Relaxed structures: Fm-3m NbN(100) on C2/m MgV2O6(201)

7 cells of NbN(100) on 2 of MgV2O6(201), with [013] along [010]; the film is strained by +0.6% and −3.7% in the plane and +0.8% along its normal. The learned potential PET-MAD placed the film on the substrate, for up to three pairs of terminations. DFT then relaxed up to 6 Å on each side of the interface, with the rest of the substrate held and the rest of the film rigid, and the same atoms of each slab alone.

The interface (14 Mg, 42 N, 42 Nb, 84 O and 28 V atoms), relaxed in r2SCAN+rVV10:
210
Lattice="-6.9376 0 0 1.7344 -9.4833 0 0 0 48" pbc="T T F"
O -5.203 -4.188 6.971
O -1.734 -4.188 6.971
O -5.201 -8.967 8.207
O -1.732 -8.967 8.207
O -5.202 -1.514 8.442
O -1.733 -1.514 8.442
V -5.204 -3.77 8.484
V -1.735 -3.77 8.484
O -3.468 -3.127 8.762
O 0.001 -3.127 8.762
V -3.469 -1.025 8.846
V -0.001 -1.025 8.846
Mg -5.203 -7.227 9.171
Mg -1.734 -7.227 9.171
O -5.204 -5.271 9.355
O -1.735 -5.271 9.355
O -3.468 -7.585 10.088
O 0.001 -7.585 10.088
O -3.468 -0.786 10.506
O 0.001 -0.786 10.506
O -5.204 -3.103 11.108
O -1.735 -3.103 11.108
O -3.469 -5.174 11.568
O -0.001 -5.174 11.568
Mg -5.204 -1.214 11.731
Mg -1.735 -1.214 11.731
V -3.469 -7.285 11.763
V 0 -7.285 11.763
V -5.204 -4.594 11.781
V -1.735 -4.594 11.781
O -5.203 -6.793 11.926
O -1.734 -6.793 11.926
O -3.47 -8.796 12.454
O -0.001 -8.796 12.454
O -3.469 -1.668 12.973
O 0 -1.668 12.973
O -5.203 -4.338 13.447
O -1.734 -4.338 13.447
O -3.469 -6.677 14.017
O 0 -6.677 14.017
O -5.203 -8.726 14.517
O -1.734 -8.726 14.517
V -3.469 -1.372 14.623
V 0 -1.372 14.623
Mg -3.469 -4.777 14.691
Mg 0 -4.777 14.691
V -3.469 -8.182 14.758
V 0 -8.182 14.758
O -5.203 -0.828 14.864
O -1.734 -0.828 14.864
O -3.469 -2.877 15.364
O 0 -2.877 15.364
O -5.203 -5.216 15.934
O -1.734 -5.216 15.934
O -3.469 -7.886 16.408
O 0 -7.886 16.408
O -3.469 -0.741 16.978
O 0 -0.741 16.978
O -5.203 -2.791 17.478
O -1.734 -2.791 17.478
V -5.203 -4.919 17.585
V -1.734 -4.919 17.585
Mg -5.203 -8.325 17.652
Mg -1.734 -8.325 17.652
V -3.469 -2.247 17.719
V 0 -2.247 17.719
O -3.469 -4.375 17.826
O 0 -4.375 17.826
O -5.203 -6.424 18.326
O -1.734 -6.424 18.326
O -3.469 -8.763 18.896
O 0 -8.763 18.896
O -3.469 -1.95 19.37
O 0 -1.95 19.37
O -5.203 -4.289 19.94
O -1.734 -4.289 19.94
O -3.469 -6.338 20.44
O 0 -6.338 20.44
V -3.469 -8.466 20.547
V 0 -8.466 20.547
Mg -5.203 -2.389 20.614
Mg -1.734 -2.389 20.614
V -5.203 -5.794 20.681
V -1.734 -5.794 20.681
O -5.203 -7.923 20.788
O -1.734 -7.923 20.788
O -5.203 -0.489 21.288
O -1.734 -0.489 21.288
O -3.469 -2.827 21.858
O 0 -2.827 21.858
O -5.201 -5.514 22.346
O -1.711 -5.538 22.363
O -3.504 -7.855 22.831
O 0.027 -7.786 22.889
O -0.023 -0.483 23.364
V -3.498 -9.38 23.5
V 0.005 -9.34 23.488
Mg 0.055 -5.867 23.509
V -3.476 -2.574 23.515
V -0.011 -2.489 23.463
O -3.471 -0.34 23.489
Mg -3.425 -6.003 23.589
O -1.751 -2.05 23.743
O -5.209 -2.01 23.705
O -3.516 -4.095 24.248
O 0.011 -4.019 24.376
O -4.959 -6.567 24.961
O -2 -6.72 25.076
O -3.575 -9.098 25.244
O 0.068 -9.059 25.224
O -3.532 -1.888 25.666
Mg -1.746 -9.428 25.858
Mg -5.241 -9.247 26.241
O -1.851 -3.974 26.243
O 0.003 -1.867 26.159
O -5.167 -4.254 26.315
V -0.089 -3.533 26.291
V -3.513 -3.416 26.363
V -5.107 -6.121 26.54
V -1.659 -6.601 26.699
O -0.026 -5.964 26.654
O -1.536 -8.217 27.447
O -3.15 -5.913 27.511
O -5.261 -7.64 27.585
O -0.094 -3.81 28.001
O -3.753 -3 27.981
N 0.753 -9.332 29.507
N -4.976 -5.226 29.538
N -3.363 -7.912 29.625
Nb -5.491 -7.326 29.608
N -0.733 -6.469 29.553
Nb -1.273 -8.49 29.701
Nb -2.983 -5.845 29.704
Nb -0.02 -4.508 29.769
N -3.779 -1.057 29.773
N -2.136 -3.885 29.902
Nb -4.264 -3.175 29.889
N -6.413 -2.428 30.018
Nb -1.694 -1.766 29.986
Nb -5.85 -0.371 29.969
Nb 0.659 -9.263 31.828
Nb -3.575 -7.864 31.829
Nb -0.705 -6.61 31.791
Nb -4.911 -5.161 31.827
Nb -3.645 -1.131 31.935
N -1.429 -8.581 32.018
N -5.599 -7.204 32.023
N -2.789 -5.892 32.012
N -0.146 -4.532 32.023
Nb -2.396 -3.83 31.99
Nb -6.461 -2.49 32.1
N -1.586 -1.851 32.147
N -5.822 -0.454 32.077
N -4.417 -3.107 32.174
N 0.791 -9.267 34.094
N -3.403 -7.931 34.115
N -0.681 -6.59 34.118
N -4.891 -5.238 34.114
N -2.151 -3.883 34.207
N -3.671 -1.149 34.206
N -6.378 -2.519 34.289
Nb -1.268 -8.607 34.399
Nb -5.486 -7.258 34.392
Nb -2.761 -5.929 34.394
Nb -0.037 -4.579 34.385
Nb -4.241 -3.219 34.392
Nb -1.533 -1.829 34.389
Nb -5.757 -0.459 34.386
Nb 0.439 -9.158 36.471
N -1.668 -8.482 36.472
Nb -3.774 -7.804 36.471
N 1.057 -7.127 36.472
Nb -1.048 -6.449 36.471
N -3.155 -5.772 36.472
Nb -5.26 -5.094 36.471
N -0.429 -4.418 36.472
Nb -2.535 -3.739 36.471
N -4.641 -3.063 36.472
Nb 0.191 -2.385 36.471
N -1.916 -1.708 36.472
Nb -4.021 -1.03 36.471
N -6.128 -0.353 36.472
N 0.443 -9.162 38.642
N -3.769 -7.807 38.642
N -1.044 -6.452 38.642
N -5.256 -5.098 38.642
N -2.53 -3.743 38.642
N 0.195 -2.388 38.642
N -4.017 -1.033 38.642
Nb -1.663 -8.483 38.85
Nb 1.062 -7.129 38.85
Nb -3.15 -5.774 38.85
Nb -0.424 -4.419 38.85
Nb -4.636 -3.064 38.85
Nb -1.911 -1.71 38.85
Nb -6.123 -0.355 38.85
Nb 0.452 -9.162 40.777
Nb -3.76 -7.807 40.777
Nb -1.035 -6.452 40.777
Nb -5.247 -5.098 40.777
Nb -2.521 -3.743 40.777
Nb 0.204 -2.388 40.777
Nb -4.008 -1.033 40.777
N -1.654 -8.484 41.069
N 1.072 -7.13 41.069
N -3.14 -5.775 41.069
N -0.415 -4.42 41.069
N -4.627 -3.065 41.069
N -1.901 -1.711 41.069
N -6.114 -0.356 41.069

The strained slab of Fm-3m NbN(100) alone (42 N and 42 Nb atoms), relaxed in r2SCAN+rVV10:
84
Lattice="-6.9376 0 0 1.7344 -9.4833 0 0 0 25.6" pbc="T T F"
N 0.179 -8.9 7.036
N -4.025 -7.547 7.034
N -5.519 -4.836 7.029
N -2.79 -3.485 7.035
N -0.058 -2.126 7.044
N -4.277 -0.776 7.039
N -1.3 -6.194 7.052
Nb -1.936 -8.22 7.397
Nb 0.804 -6.864 7.398
Nb -3.429 -5.505 7.392
Nb -0.693 -4.15 7.397
Nb -4.9 -2.801 7.395
Nb -2.178 -1.444 7.398
Nb -6.397 -0.083 7.393
Nb -5.418 -4.875 9.348
Nb -2.679 -3.521 9.35
Nb 0.287 -8.941 9.351
Nb -3.914 -7.592 9.35
Nb -1.189 -6.23 9.355
Nb 0.049 -2.174 9.354
Nb -4.171 -0.807 9.351
N -1.809 -8.263 9.541
N 0.916 -6.912 9.54
N -3.307 -5.553 9.529
N -0.576 -4.201 9.542
N -4.782 -2.846 9.536
N -2.063 -1.489 9.54
N -6.279 -0.138 9.533
N 0.192 -8.9 11.597
N -4.017 -7.543 11.596
N -1.293 -6.19 11.6
N -5.506 -4.835 11.595
N -2.779 -3.479 11.597
N -0.053 -2.126 11.598
N -4.266 -0.77 11.596
Nb -1.935 -8.214 11.842
Nb 0.792 -6.86 11.838
Nb -3.427 -5.506 11.839
Nb -0.695 -4.149 11.842
Nb -4.907 -2.795 11.839
Nb -2.186 -1.444 11.84
Nb -6.396 -0.084 11.839
Nb 0.565 -9.04 13.915
N -1.542 -8.363 13.916
Nb -3.647 -7.685 13.915
N 1.183 -7.008 13.916
Nb -0.922 -6.33 13.915
N -3.029 -5.653 13.916
Nb -5.134 -4.975 13.915
N -0.303 -4.299 13.916
Nb -2.409 -3.621 13.915
N -4.515 -2.944 13.916
Nb 0.317 -2.266 13.915
N -1.79 -1.589 13.916
Nb -3.895 -0.911 13.915
N -6.002 -0.234 13.916
N 0.569 -9.043 16.086
N -3.643 -7.688 16.086
N -0.918 -6.333 16.086
N -5.13 -4.979 16.086
N -2.404 -3.624 16.086
N 0.321 -2.269 16.086
N -3.891 -0.914 16.086
Nb -1.537 -8.365 16.295
Nb 1.188 -7.01 16.295
Nb -3.024 -5.655 16.295
Nb -0.298 -4.3 16.295
Nb -4.51 -2.946 16.295
Nb -1.785 -1.591 16.295
Nb -5.997 -0.236 16.295
Nb 0.578 -9.043 18.221
Nb -3.634 -7.688 18.221
Nb -0.909 -6.333 18.221
Nb -5.121 -4.979 18.221
Nb -2.395 -3.624 18.221
Nb 0.33 -2.269 18.221
Nb -3.882 -0.914 18.221
N -1.528 -8.366 18.514
N 1.198 -7.011 18.514
N -3.014 -5.656 18.514
N -0.289 -4.301 18.514
N -4.501 -2.947 18.514
N -1.775 -1.592 18.514
N -5.987 -0.237 18.514
